Relaxed structures from a DFT study of B at the Σ9 (114)[1-10] symmetric tilt grain boundary in fcc Rh

They can include metastable forms and reference structures, such as a clean host or a free molecule. Learned potentials proposed many of the starting structures, and made any amorphous part.

A slab (216 Rh atoms, net moment 4.4 μB), relaxed in r2SCAN with the first 32 atoms held:
216
Lattice="10.7498 0 0 5.3749 11.4019 0 0 0 37.09" pbc="T T F"
Rh 3.36 7.096 17.914
Rh 6.048 7.096 17.914
Rh 8.735 7.096 17.914
Rh 11.423 7.096 17.914
Rh 2.017 0.627 18.522
Rh 4.704 0.627 18.522
Rh 7.391 0.627 18.522
Rh 10.079 0.627 18.522
Rh 4.704 5.004 19.015
Rh 7.391 5.004 19.015
Rh 10.079 5.004 19.015
Rh 12.767 5.004 19.015
Rh 4.704 8.548 19.587
Rh 7.391 8.548 19.587
Rh 10.079 8.548 19.587
Rh 12.767 8.548 19.587
Rh 3.36 2.859 19.709
Rh 6.048 2.859 19.709
Rh 8.735 2.859 19.709
Rh 11.423 2.859 19.709
Rh 6.048 10.693 20.263
Rh 8.735 10.693 20.263
Rh 11.423 10.693 20.263
Rh 14.11 10.693 20.263
Rh 3.36 6.315 20.772
Rh 6.048 6.315 20.772
Rh 8.735 6.315 20.772
Rh 11.423 6.315 20.772
Rh 2.017 1.376 21.355
Rh 4.704 1.376 21.355
Rh 7.391 1.376 21.355
Rh 10.079 1.376 21.355
Rh 3.361 6.05 6.467
Rh 6.048 6.05 6.467
Rh 8.735 6.05 6.467
Rh 11.423 6.05 6.467
Rh 3.362 3.504 7.326
Rh 6.048 3.504 7.326
Rh 8.736 3.504 7.325
Rh 11.424 3.504 7.325
Rh 4.703 7.937 7.729
Rh 7.39 7.937 7.729
Rh 10.078 7.937 7.729
Rh 12.765 7.937 7.728
Rh 0.673 0.989 8.22
Rh 3.361 0.99 8.221
Rh 6.047 0.99 8.221
Rh 8.735 0.989 8.22
Rh 4.705 5.396 8.587
Rh 7.393 5.396 8.586
Rh 10.08 5.396 8.586
Rh 12.767 5.396 8.586
Rh 6.048 9.845 8.973
Rh 8.736 9.846 8.973
Rh 11.423 9.846 8.973
Rh 14.111 9.845 8.973
Rh 2.017 2.855 9.49
Rh 4.704 2.855 9.492
Rh 7.392 2.855 9.49
Rh 10.079 2.854 9.49
Rh 6.048 7.303 9.928
Rh 8.736 7.303 9.928
Rh 11.423 7.303 9.928
Rh 14.111 7.303 9.928
Rh 2.016 0.313 10.381
Rh 4.704 0.313 10.381
Rh 7.391 0.313 10.381
Rh 10.079 0.313 10.38
Rh 3.361 4.765 10.802
Rh 6.048 4.765 10.802
Rh 8.736 4.765 10.801
Rh 11.423 4.765 10.801
Rh 4.705 9.211 11.253
Rh 7.392 9.211 11.253
Rh 10.08 9.211 11.253
Rh 12.767 9.211 11.253
Rh 3.36 2.237 11.73
Rh 6.048 2.237 11.73
Rh 8.735 2.236 11.73
Rh 11.423 2.236 11.73
Rh 4.704 6.689 12.134
Rh 7.392 6.689 12.134
Rh 10.079 6.689 12.134
Rh 12.766 6.689 12.134
Rh 6.048 11.09 12.634
Rh 8.736 11.091 12.634
Rh 11.423 11.091 12.634
Rh 14.11 11.09 12.634
Rh 2.017 4.148 13.031
Rh 4.705 4.148 13.031
Rh 7.392 4.148 13.031
Rh 10.08 4.148 13.03
Rh 6.049 8.592 13.515
Rh 8.736 8.592 13.515
Rh 11.423 8.592 13.515
Rh 14.111 8.592 13.515
Rh 2.017 1.565 13.957
Rh 4.704 1.566 13.957
Rh 7.392 1.565 13.957
Rh 10.079 1.565 13.957
Rh 3.36 6.075 14.356
Rh 6.048 6.075 14.356
Rh 8.735 6.075 14.356
Rh 11.423 6.075 14.356
Rh 7.392 10.462 14.949
Rh 10.079 10.462 14.949
Rh 12.767 10.462 14.949
Rh 15.454 10.462 14.949
Rh 3.361 3.478 15.214
Rh 6.048 3.478 15.214
Rh 8.736 3.478 15.214
Rh 11.423 3.478 15.214
Rh 4.704 7.99 15.79
Rh 7.392 7.99 15.79
Rh 10.079 7.99 15.79
Rh 12.766 7.99 15.79
Rh 0.672 0.952 16.224
Rh 3.36 0.953 16.224
Rh 6.047 0.953 16.224
Rh 8.735 0.952 16.224
Rh 4.704 5.369 16.481
Rh 7.392 5.368 16.481
Rh 10.079 5.368 16.481
Rh 12.766 5.368 16.481
Rh 2.017 2.935 17.413
Rh 4.704 2.935 17.413
Rh 7.392 2.935 17.413
Rh 10.079 2.935 17.413
Rh 6.047 9.844 17.377
Rh 8.735 9.844 17.375
Rh 11.422 9.843 17.377
Rh 14.109 9.843 17.378
Rh 2.016 4.139 21.919
Rh 4.703 4.14 21.919
Rh 7.391 4.14 21.919
Rh 10.078 4.139 21.918
Rh 6.048 8.629 21.876
Rh 8.735 8.629 21.876
Rh 11.423 8.629 21.876
Rh 14.11 8.629 21.876
Rh 6.047 11.062 22.809
Rh 8.734 11.062 22.809
Rh 11.422 11.062 22.809
Rh 14.109 11.062 22.809
Rh 4.704 6.649 23.067
Rh 7.391 6.649 23.067
Rh 10.079 6.649 23.067
Rh 12.766 6.649 23.067
Rh 3.36 2.279 23.474
Rh 6.048 2.279 23.474
Rh 8.735 2.279 23.473
Rh 11.423 2.279 23.474
Rh 4.704 9.17 24.077
Rh 7.391 9.17 24.077
Rh 10.079 9.17 24.077
Rh 12.766 9.17 24.077
Rh 3.361 4.753 24.35
Rh 6.048 4.753 24.35
Rh 8.736 4.753 24.35
Rh 11.423 4.753 24.35
Rh 2.016 0.363 24.935
Rh 4.704 0.363 24.935
Rh 7.391 0.363 24.935
Rh 10.079 0.363 24.935
Rh 6.048 7.27 25.341
Rh 8.735 7.27 25.341
Rh 11.422 7.27 25.341
Rh 14.11 7.27 25.341
Rh 2.016 2.875 25.753
Rh 4.704 2.875 25.753
Rh 7.391 2.875 25.753
Rh 10.079 2.875 25.753
Rh 6.047 9.843 26.273
Rh 8.735 9.843 26.273
Rh 11.422 9.843 26.273
Rh 14.11 9.843 26.273
Rh 4.704 5.375 26.63
Rh 7.391 5.375 26.63
Rh 10.078 5.375 26.63
Rh 12.766 5.375 26.63
Rh 0.673 0.959 27.148
Rh 3.36 0.959 27.148
Rh 6.048 0.959 27.148
Rh 8.735 0.959 27.148
Rh 4.703 7.888 27.569
Rh 7.39 7.888 27.569
Rh 10.078 7.888 27.569
Rh 12.765 7.888 27.569
Rh 3.36 3.464 27.984
Rh 6.047 3.464 27.984
Rh 8.735 3.464 27.984
Rh 11.422 3.464 27.984
Rh 7.392 10.46 28.474
Rh 10.079 10.46 28.474
Rh 12.767 10.46 28.474
Rh 15.454 10.46 28.474
Rh 3.36 6.038 28.925
Rh 6.048 6.038 28.925
Rh 8.735 6.038 28.925
Rh 11.423 6.038 28.925
Rh 2.017 1.624 29.428
Rh 4.705 1.624 29.428
Rh 7.392 1.624 29.427
Rh 10.079 1.624 29.428
Rh 6.048 8.569 29.725
Rh 8.736 8.569 29.725
Rh 11.423 8.569 29.725
Rh 14.11 8.569 29.725
Rh 2.017 4.143 30.102
Rh 4.704 4.143 30.102
Rh 7.391 4.143 30.102
Rh 10.079 4.143 30.102
Rh 6.048 11.108 30.59
Rh 8.735 11.108 30.59
Rh 11.423 11.108 30.59
Rh 14.11 11.108 30.59

A slab (1 B and 215 Rh atoms, net moment 5.7 μB), relaxed in r2SCAN with the first 32 atoms held:
216
Lattice="10.7498 0 0 5.3749 11.4019 0 0 0 37.09" pbc="T T F"
Rh 3.36 7.096 17.914
Rh 6.048 7.096 17.914
Rh 8.735 7.096 17.914
Rh 11.423 7.096 17.914
Rh 2.017 0.627 18.522
Rh 4.704 0.627 18.522
Rh 7.391 0.627 18.522
Rh 10.079 0.627 18.522
Rh 4.704 5.004 19.015
Rh 7.391 5.004 19.015
Rh 10.079 5.004 19.015
Rh 12.767 5.004 19.015
Rh 4.704 8.548 19.587
Rh 7.391 8.548 19.587
Rh 10.079 8.548 19.587
Rh 12.767 8.548 19.587
Rh 3.36 2.859 19.709
Rh 6.048 2.859 19.709
Rh 8.735 2.859 19.709
Rh 11.423 2.859 19.709
Rh 6.048 10.693 20.263
Rh 8.735 10.693 20.263
Rh 11.423 10.693 20.263
Rh 14.11 10.693 20.263
Rh 3.36 6.315 20.772
Rh 6.048 6.315 20.772
Rh 8.735 6.315 20.772
Rh 11.423 6.315 20.772
Rh 2.017 1.376 21.355
Rh 4.704 1.376 21.355
Rh 7.391 1.376 21.355
Rh 10.079 1.376 21.355
Rh 3.367 6.087 6.468
Rh 6.048 6.056 6.474
Rh 8.736 6.055 6.475
Rh 11.418 6.098 6.469
Rh 3.434 3.564 7.231
Rh 11.354 3.565 7.216
B 2.009 2.118 7.349
Rh 8.715 3.516 7.343
Rh 6.063 3.567 7.316
Rh 7.39 7.95 7.735
Rh 4.707 7.962 7.735
Rh 10.071 7.95 7.731
Rh 12.769 7.957 7.729
Rh 0.604 0.901 8.161
Rh 3.417 0.913 8.18
Rh 8.743 0.993 8.241
Rh 4.704 5.421 8.61
Rh 7.399 5.412 8.606
Rh 10.077 5.423 8.607
Rh 12.767 5.424 8.582
Rh 6.051 9.838 9.006
Rh 8.742 9.848 9.009
Rh 14.103 9.863 8.997
Rh 11.42 9.825 9.052
Rh 4.742 2.822 9.457
Rh 7.363 2.824 9.467
Rh 2.023 2.868 9.486
Rh 10.059 2.864 9.487
Rh 6.051 7.31 9.938
Rh 8.73 7.321 9.938
Rh 11.423 7.313 9.931
Rh 14.113 7.316 9.931
Rh 2.029 0.311 10.389
Rh 4.725 0.326 10.397
Rh 7.37 0.326 10.365
Rh 10.066 0.324 10.411
Rh 3.362 4.759 10.786
Rh 6.047 4.754 10.797
Rh 8.735 4.767 10.806
Rh 11.428 4.765 10.781
Rh 4.704 9.212 11.268
Rh 7.391 9.205 11.271
Rh 10.081 9.215 11.274
Rh 12.77 9.218 11.27
Rh 3.366 2.233 11.706
Rh 6.046 2.231 11.708
Rh 8.728 2.236 11.723
Rh 11.426 2.234 11.704
Rh 4.704 6.683 12.136
Rh 7.39 6.68 12.139
Rh 10.077 6.673 12.134
Rh 12.774 6.674 12.133
Rh 6.049 11.096 12.627
Rh 8.733 11.088 12.649
Rh 11.428 11.088 12.647
Rh 14.109 11.086 12.658
Rh 2.017 4.144 13.025
Rh 4.704 4.145 13.027
Rh 7.39 4.145 13.03
Rh 10.082 4.145 13.028
Rh 6.048 8.592 13.523
Rh 8.738 8.586 13.523
Rh 11.424 8.582 13.515
Rh 14.109 8.584 13.521
Rh 10.081 1.575 13.949
Rh 2.018 1.573 13.951
Rh 4.703 1.569 13.953
Rh 7.391 1.571 13.953
Rh 3.361 6.073 14.359
Rh 6.047 6.074 14.358
Rh 8.736 6.074 14.359
Rh 11.424 6.071 14.356
Rh 7.396 10.464 14.938
Rh 12.765 10.463 14.947
Rh 15.452 10.466 14.937
Rh 10.079 10.461 14.952
Rh 3.36 3.479 15.212
Rh 6.047 3.479 15.213
Rh 8.737 3.479 15.212
Rh 11.424 3.478 15.213
Rh 4.704 7.992 15.794
Rh 7.39 7.991 15.795
Rh 10.079 7.987 15.793
Rh 12.766 7.989 15.793
Rh 0.673 0.954 16.218
Rh 3.359 0.953 16.224
Rh 6.047 0.954 16.224
Rh 8.736 0.952 16.225
Rh 4.704 5.369 16.482
Rh 7.391 5.368 16.482
Rh 10.079 5.367 16.483
Rh 12.767 5.368 16.482
Rh 2.017 2.935 17.413
Rh 4.704 2.936 17.412
Rh 7.392 2.936 17.412
Rh 10.08 2.935 17.412
Rh 8.735 9.84 17.387
Rh 11.423 9.844 17.367
Rh 14.109 9.842 17.39
Rh 6.047 9.851 17.363
Rh 2.016 4.14 21.918
Rh 4.703 4.139 21.919
Rh 7.391 4.139 21.918
Rh 10.078 4.139 21.918
Rh 6.048 8.629 21.876
Rh 8.735 8.629 21.875
Rh 11.423 8.629 21.876
Rh 14.11 8.629 21.876
Rh 6.047 11.062 22.809
Rh 8.734 11.062 22.809
Rh 11.422 11.062 22.809
Rh 14.109 11.062 22.809
Rh 4.704 6.648 23.067
Rh 7.391 6.648 23.067
Rh 10.079 6.648 23.067
Rh 12.766 6.648 23.067
Rh 3.36 2.279 23.473
Rh 6.048 2.279 23.473
Rh 8.735 2.279 23.473
Rh 11.422 2.279 23.473
Rh 4.704 9.17 24.077
Rh 7.391 9.17 24.077
Rh 10.079 9.17 24.076
Rh 12.766 9.17 24.076
Rh 8.735 4.753 24.35
Rh 3.361 4.753 24.35
Rh 6.048 4.753 24.35
Rh 11.423 4.753 24.35
Rh 2.016 0.363 24.935
Rh 4.704 0.363 24.935
Rh 7.391 0.363 24.935
Rh 10.079 0.363 24.935
Rh 6.048 7.27 25.341
Rh 8.735 7.27 25.34
Rh 11.422 7.27 25.341
Rh 14.11 7.27 25.341
Rh 2.016 2.875 25.753
Rh 4.704 2.875 25.753
Rh 7.391 2.875 25.753
Rh 10.079 2.875 25.753
Rh 6.047 9.843 26.273
Rh 8.735 9.843 26.273
Rh 11.422 9.843 26.273
Rh 14.11 9.843 26.273
Rh 4.704 5.375 26.63
Rh 7.391 5.375 26.63
Rh 10.079 5.375 26.63
Rh 12.766 5.375 26.63
Rh 0.673 0.959 27.148
Rh 3.36 0.959 27.148
Rh 6.048 0.959 27.148
Rh 8.735 0.959 27.148
Rh 4.703 7.888 27.569
Rh 7.39 7.888 27.569
Rh 10.078 7.888 27.569
Rh 12.765 7.888 27.569
Rh 3.36 3.464 27.984
Rh 6.047 3.464 27.984
Rh 8.735 3.464 27.984
Rh 11.422 3.464 27.984
Rh 7.392 10.46 28.474
Rh 10.079 10.46 28.474
Rh 12.767 10.46 28.474
Rh 15.454 10.46 28.474
Rh 3.36 6.038 28.925
Rh 6.048 6.038 28.925
Rh 8.735 6.038 28.925
Rh 11.423 6.038 28.925
Rh 2.017 1.624 29.427
Rh 4.705 1.624 29.427
Rh 7.392 1.624 29.427
Rh 10.08 1.624 29.427
Rh 6.048 8.569 29.725
Rh 8.736 8.569 29.725
Rh 11.423 8.569 29.725
Rh 14.11 8.569 29.725
Rh 2.017 4.143 30.102
Rh 4.704 4.143 30.102
Rh 7.391 4.143 30.102
Rh 10.079 4.143 30.102
Rh 6.048 11.108 30.589
Rh 8.735 11.108 30.59
Rh 11.423 11.108 30.59
Rh 14.11 11.108 30.589

A slab (216 Rh atoms, net moment 9 μB), relaxed in r2SCAN with the first 32 atoms held:
216
Lattice="10.7498 0 0 5.3749 11.4019 0 0 0 37.09" pbc="T T F"
Rh 3.36 7.096 17.914
Rh 6.048 7.096 17.914
Rh 8.735 7.096 17.914
Rh 11.423 7.096 17.914
Rh 2.017 0.627 18.522
Rh 4.704 0.627 18.522
Rh 7.391 0.627 18.522
Rh 10.079 0.627 18.522
Rh 4.704 5.004 19.015
Rh 7.391 5.004 19.015
Rh 10.079 5.004 19.015
Rh 12.767 5.004 19.015
Rh 4.704 8.548 19.587
Rh 7.391 8.548 19.587
Rh 10.079 8.548 19.587
Rh 12.767 8.548 19.587
Rh 3.36 2.859 19.709
Rh 6.048 2.859 19.709
Rh 8.735 2.859 19.709
Rh 11.423 2.859 19.709
Rh 6.048 10.693 20.263
Rh 8.735 10.693 20.263
Rh 11.423 10.693 20.263
Rh 14.11 10.693 20.263
Rh 3.36 6.315 20.772
Rh 6.048 6.315 20.772
Rh 8.735 6.315 20.772
Rh 11.423 6.315 20.772
Rh 2.017 1.376 21.355
Rh 4.704 1.376 21.355
Rh 7.391 1.376 21.355
Rh 10.079 1.376 21.355
Rh 1.99 1.736 6.185
Rh 3.373 6.045 6.47
Rh 6.053 6.056 6.472
Rh 8.732 6.054 6.475
Rh 11.413 6.054 6.474
Rh 3.402 3.516 7.277
Rh 8.732 3.523 7.343
Rh 11.389 3.528 7.27
Rh 6.055 3.571 7.316
Rh 4.705 7.947 7.732
Rh 10.074 7.936 7.728
Rh 12.771 7.936 7.722
Rh 7.391 7.953 7.735
Rh 0.666 0.953 8.206
Rh 3.316 0.96 8.215
Rh 8.782 0.987 8.229
Rh 4.702 5.403 8.605
Rh 7.398 5.412 8.609
Rh 10.082 5.407 8.604
Rh 12.77 5.412 8.595
Rh 11.426 9.812 9.046
Rh 6.045 9.851 8.993
Rh 8.748 9.856 8.996
Rh 14.102 9.853 8.991
Rh 4.737 2.821 9.463
Rh 7.368 2.818 9.462
Rh 2.023 2.866 9.484
Rh 10.064 2.866 9.5
Rh 6.055 7.321 9.937
Rh 8.727 7.332 9.938
Rh 11.422 7.307 9.93
Rh 14.118 7.311 9.929
Rh 2.025 0.311 10.409
Rh 4.722 0.326 10.351
Rh 7.378 0.323 10.358
Rh 10.074 0.32 10.395
Rh 3.363 4.761 10.799
Rh 6.047 4.753 10.795
Rh 8.735 4.77 10.805
Rh 11.427 4.767 10.796
Rh 4.702 9.213 11.268
Rh 7.39 9.209 11.274
Rh 10.083 9.22 11.268
Rh 12.772 9.217 11.267
Rh 3.368 2.234 11.715
Rh 6.046 2.221 11.705
Rh 8.727 2.229 11.725
Rh 11.425 2.235 11.718
Rh 4.708 6.683 12.133
Rh 7.39 6.682 12.137
Rh 10.074 6.676 12.133
Rh 12.775 6.675 12.133
Rh 6.046 11.094 12.632
Rh 8.739 11.089 12.643
Rh 11.43 11.088 12.646
Rh 14.106 11.083 12.665
Rh 2.018 4.143 13.029
Rh 4.707 4.143 13.027
Rh 7.39 4.144 13.027
Rh 10.08 4.144 13.028
Rh 6.048 8.592 13.524
Rh 8.74 8.588 13.522
Rh 11.424 8.584 13.512
Rh 14.108 8.584 13.52
Rh 2.019 1.571 13.952
Rh 4.707 1.567 13.952
Rh 7.39 1.57 13.954
Rh 10.078 1.572 13.951
Rh 3.363 6.072 14.359
Rh 6.048 6.074 14.357
Rh 8.735 6.074 14.358
Rh 11.424 6.07 14.356
Rh 7.398 10.464 14.937
Rh 15.452 10.466 14.939
Rh 10.08 10.461 14.951
Rh 12.765 10.46 14.957
Rh 3.361 3.477 15.213
Rh 6.048 3.479 15.213
Rh 8.736 3.479 15.213
Rh 11.424 3.477 15.214
Rh 4.705 7.991 15.795
Rh 7.39 7.991 15.794
Rh 10.079 7.987 15.791
Rh 12.767 7.984 15.791
Rh 0.674 0.954 16.219
Rh 3.36 0.952 16.224
Rh 6.047 0.953 16.226
Rh 8.736 0.953 16.227
Rh 4.705 5.368 16.482
Rh 7.391 5.367 16.482
Rh 10.08 5.367 16.482
Rh 12.767 5.367 16.482
Rh 2.018 2.934 17.413
Rh 4.705 2.935 17.413
Rh 7.392 2.936 17.413
Rh 10.079 2.935 17.413
Rh 8.736 9.841 17.383
Rh 11.424 9.842 17.37
Rh 14.11 9.842 17.385
Rh 6.048 9.851 17.363
Rh 2.016 4.14 21.917
Rh 4.703 4.14 21.919
Rh 7.391 4.14 21.918
Rh 10.078 4.139 21.918
Rh 6.048 8.629 21.876
Rh 8.735 8.629 21.875
Rh 11.423 8.629 21.876
Rh 14.11 8.629 21.876
Rh 6.047 11.062 22.809
Rh 8.735 11.062 22.809
Rh 11.422 11.062 22.809
Rh 14.109 11.062 22.809
Rh 4.704 6.648 23.067
Rh 7.391 6.648 23.067
Rh 10.079 6.649 23.067
Rh 12.766 6.648 23.067
Rh 3.36 2.279 23.473
Rh 6.048 2.279 23.473
Rh 8.735 2.279 23.473
Rh 11.422 2.279 23.473
Rh 4.704 9.17 24.077
Rh 7.392 9.17 24.077
Rh 10.079 9.17 24.076
Rh 12.766 9.17 24.076
Rh 11.423 4.753 24.35
Rh 3.361 4.753 24.35
Rh 6.048 4.753 24.35
Rh 8.736 4.753 24.35
Rh 2.016 0.363 24.935
Rh 4.704 0.363 24.935
Rh 7.391 0.363 24.935
Rh 10.079 0.363 24.935
Rh 6.048 7.27 25.341
Rh 8.735 7.27 25.34
Rh 11.422 7.27 25.341
Rh 14.11 7.27 25.34
Rh 2.016 2.875 25.753
Rh 4.704 2.875 25.753
Rh 7.391 2.875 25.753
Rh 10.079 2.875 25.753
Rh 6.048 9.843 26.273
Rh 8.735 9.843 26.273
Rh 11.422 9.843 26.273
Rh 14.11 9.843 26.273
Rh 4.704 5.375 26.63
Rh 7.391 5.375 26.63
Rh 10.079 5.375 26.63
Rh 12.766 5.375 26.63
Rh 0.673 0.959 27.148
Rh 3.36 0.959 27.148
Rh 6.048 0.959 27.148
Rh 8.735 0.959 27.148
Rh 4.703 7.888 27.569
Rh 7.39 7.888 27.569
Rh 10.078 7.888 27.569
Rh 12.765 7.888 27.569
Rh 3.36 3.464 27.984
Rh 6.047 3.464 27.984
Rh 8.735 3.464 27.984
Rh 11.422 3.464 27.984
Rh 7.392 10.46 28.474
Rh 10.079 10.46 28.474
Rh 12.767 10.46 28.474
Rh 15.454 10.46 28.474
Rh 3.36 6.038 28.925
Rh 6.048 6.038 28.925
Rh 8.735 6.038 28.925
Rh 11.423 6.038 28.925
Rh 2.017 1.624 29.427
Rh 4.705 1.624 29.427
Rh 7.392 1.624 29.427
Rh 10.08 1.624 29.427
Rh 6.048 8.569 29.725
Rh 8.736 8.569 29.725
Rh 11.423 8.569 29.725
Rh 14.11 8.569 29.725
Rh 2.017 4.143 30.102
Rh 4.704 4.143 30.102
Rh 7.391 4.143 30.102
Rh 10.079 4.143 30.102
Rh 6.048 11.108 30.59
Rh 8.735 11.108 30.59
Rh 11.423 11.108 30.59
Rh 14.11 11.108 30.59

A slab (1 B and 216 Rh atoms, net moment 4.1 μB), relaxed in r2SCAN with the first 32 atoms held:
217
Lattice="10.7498 0 0 5.3749 11.4019 0 0 0 37.09" pbc="T T F"
Rh 3.36 7.096 17.914
Rh 6.048 7.096 17.914
Rh 8.735 7.096 17.914
Rh 11.423 7.096 17.914
Rh 2.017 0.627 18.522
Rh 4.704 0.627 18.522
Rh 7.391 0.627 18.522
Rh 10.079 0.627 18.522
Rh 4.704 5.004 19.015
Rh 7.391 5.004 19.015
Rh 10.079 5.004 19.015
Rh 12.767 5.004 19.015
Rh 4.704 8.548 19.587
Rh 7.391 8.548 19.587
Rh 10.079 8.548 19.587
Rh 12.767 8.548 19.587
Rh 3.36 2.859 19.709
Rh 6.048 2.859 19.709
Rh 8.735 2.859 19.709
Rh 11.423 2.859 19.709
Rh 6.048 10.693 20.263
Rh 8.735 10.693 20.263
Rh 11.423 10.693 20.263
Rh 14.11 10.693 20.263
Rh 3.36 6.315 20.772
Rh 6.048 6.315 20.772
Rh 8.735 6.315 20.772
Rh 11.423 6.315 20.772
Rh 2.017 1.376 21.355
Rh 4.704 1.376 21.355
Rh 7.391 1.376 21.355
Rh 10.079 1.376 21.355
Rh 3.361 5.947 6.499
Rh 6.048 5.947 6.499
Rh 8.736 5.947 6.499
Rh 11.423 5.947 6.499
Rh 3.36 3.238 7.383
Rh 6.048 3.238 7.383
Rh 8.735 3.238 7.383
Rh 11.423 3.238 7.383
Rh 4.704 7.884 7.696
Rh 7.391 7.884 7.696
Rh 10.079 7.884 7.696
Rh 12.766 7.884 7.696
Rh 2.017 0.885 7.955
Rh 4.704 0.885 7.955
Rh 7.391 0.885 7.955
Rh 10.079 0.885 7.955
Rh 4.705 5.325 8.581
Rh 7.392 5.325 8.581
Rh 10.079 5.325 8.581
Rh 12.767 5.325 8.582
Rh 6.048 9.921 8.886
Rh 8.736 9.921 8.886
Rh 11.423 9.921 8.886
Rh 14.111 9.921 8.886
Rh 2.017 2.854 9.573
Rh 4.705 2.854 9.573
Rh 7.392 2.854 9.573
Rh 10.079 2.854 9.573
Rh 6.049 7.318 9.898
Rh 8.736 7.318 9.898
Rh 11.423 7.318 9.898
Rh 14.111 7.318 9.898
Rh 2.017 0.31 10.415
Rh 4.705 0.31 10.415
Rh 7.392 0.31 10.415
Rh 10.079 0.31 10.415
Rh 3.361 4.776 10.81
Rh 6.048 4.776 10.81
Rh 8.736 4.776 10.81
Rh 11.423 4.776 10.81
Rh 4.705 9.211 11.216
Rh 7.393 9.211 11.216
Rh 10.08 9.212 11.216
Rh 12.767 9.211 11.216
Rh 3.361 2.223 11.752
Rh 6.048 2.223 11.752
Rh 8.736 2.223 11.752
Rh 11.423 2.223 11.752
Rh 4.704 6.691 12.119
Rh 7.392 6.691 12.119
Rh 10.079 6.691 12.119
Rh 12.767 6.691 12.119
Rh 6.048 11.081 12.632
Rh 8.736 11.081 12.632
Rh 11.423 11.081 12.632
Rh 14.11 11.081 12.632
Rh 2.017 4.149 13.04
Rh 4.705 4.149 13.04
Rh 7.392 4.149 13.04
Rh 10.079 4.149 13.04
Rh 6.048 8.592 13.503
Rh 8.736 8.592 13.503
Rh 11.423 8.592 13.503
Rh 14.11 8.592 13.503
Rh 2.017 1.558 13.975
Rh 4.704 1.558 13.975
Rh 7.392 1.558 13.975
Rh 10.079 1.558 13.975
Rh 3.36 6.081 14.351
Rh 6.047 6.081 14.351
Rh 8.735 6.081 14.351
Rh 11.422 6.081 14.351
Rh 7.392 10.46 14.943
Rh 10.08 10.46 14.944
Rh 12.767 10.46 14.943
Rh 15.455 10.46 14.944
Rh 3.361 3.476 15.217
Rh 6.048 3.476 15.217
Rh 8.735 3.476 15.217
Rh 11.423 3.476 15.217
Rh 4.704 7.988 15.782
Rh 7.391 7.988 15.782
Rh 10.079 7.989 15.782
Rh 12.766 7.989 15.782
Rh 0.673 0.943 16.234
Rh 3.36 0.943 16.233
Rh 6.048 0.943 16.233
Rh 8.736 0.943 16.234
Rh 4.704 5.369 16.478
Rh 7.391 5.369 16.478
Rh 10.079 5.369 16.478
Rh 12.766 5.369 16.478
Rh 2.017 2.935 17.415
Rh 4.704 2.935 17.415
Rh 7.392 2.934 17.414
Rh 10.079 2.935 17.415
Rh 6.048 9.837 17.381
Rh 8.735 9.837 17.381
Rh 11.422 9.837 17.382
Rh 14.11 9.837 17.381
Rh 2.015 4.139 21.916
Rh 4.701 4.14 21.92
Rh 7.39 4.141 21.924
Rh 10.08 4.141 21.92
Rh 6.047 8.629 21.876
Rh 8.736 8.629 21.876
Rh 11.424 8.629 21.877
Rh 14.109 8.629 21.876
Rh 6.046 11.062 22.808
Rh 8.736 11.062 22.808
Rh 11.422 11.061 22.809
Rh 14.109 11.061 22.809
Rh 4.701 6.654 23.07
Rh 7.391 6.655 23.071
Rh 10.081 6.654 23.07
Rh 12.766 6.651 23.07
Rh 3.36 2.279 23.472
Rh 6.047 2.275 23.472
Rh 8.735 2.275 23.472
Rh 11.423 2.279 23.472
Rh 4.701 9.171 24.079
Rh 7.391 9.172 24.076
Rh 10.081 9.171 24.078
Rh 12.766 9.169 24.081
Rh 3.363 4.754 24.343
Rh 6.052 4.751 24.333
Rh 8.731 4.751 24.333
Rh 11.42 4.754 24.343
Rh 2.016 0.36 24.93
Rh 4.706 0.359 24.934
Rh 7.391 0.359 24.936
Rh 10.076 0.359 24.934
Rh 6.047 7.272 25.341
Rh 8.735 7.271 25.342
Rh 11.426 7.274 25.36
Rh 14.107 7.274 25.36
Rh 4.708 2.876 25.75
Rh 7.391 2.876 25.749
Rh 10.075 2.876 25.75
Rh 2.017 2.87 25.752
Rh 6.046 9.839 26.274
Rh 8.736 9.84 26.274
Rh 11.425 9.835 26.289
Rh 14.106 9.835 26.29
Rh 4.705 5.375 26.611
Rh 7.391 5.373 26.621
Rh 10.077 5.375 26.611
Rh 12.766 5.364 26.608
Rh 0.677 0.968 27.136
Rh 3.357 0.968 27.136
Rh 6.047 0.962 27.146
Rh 8.735 0.962 27.146
Rh 4.715 7.89 27.578
Rh 7.39 7.883 27.573
Rh 10.066 7.89 27.578
Rh 12.765 7.899 27.592
Rh 3.357 3.474 27.985
Rh 6.047 3.469 27.976
Rh 8.736 3.469 27.976
Rh 11.425 3.473 27.985
Rh 7.392 10.47 28.47
Rh 10.073 10.484 28.46
Rh 12.766 10.483 28.485
Rh 15.46 10.484 28.46
Rh 6.056 6.033 28.921
Rh 8.726 6.033 28.921
Rh 3.425 5.977 28.958
Rh 11.358 5.977 28.957
Rh 2.017 1.62 29.421
Rh 4.701 1.627 29.422
Rh 7.393 1.637 29.426
Rh 10.084 1.627 29.422
Rh 6.062 8.58 29.727
Rh 8.722 8.579 29.727
B 12.766 7.178 29.792
Rh 11.355 8.629 29.846
Rh 14.178 8.629 29.844
Rh 2.016 4.08 30.136
Rh 4.735 4.101 30.127
Rh 7.391 4.126 30.108
Rh 10.047 4.101 30.127
Rh 6.047 11.111 30.588
Rh 8.737 11.111 30.588
Rh 11.418 11.145 30.596
Rh 14.114 11.144 30.596
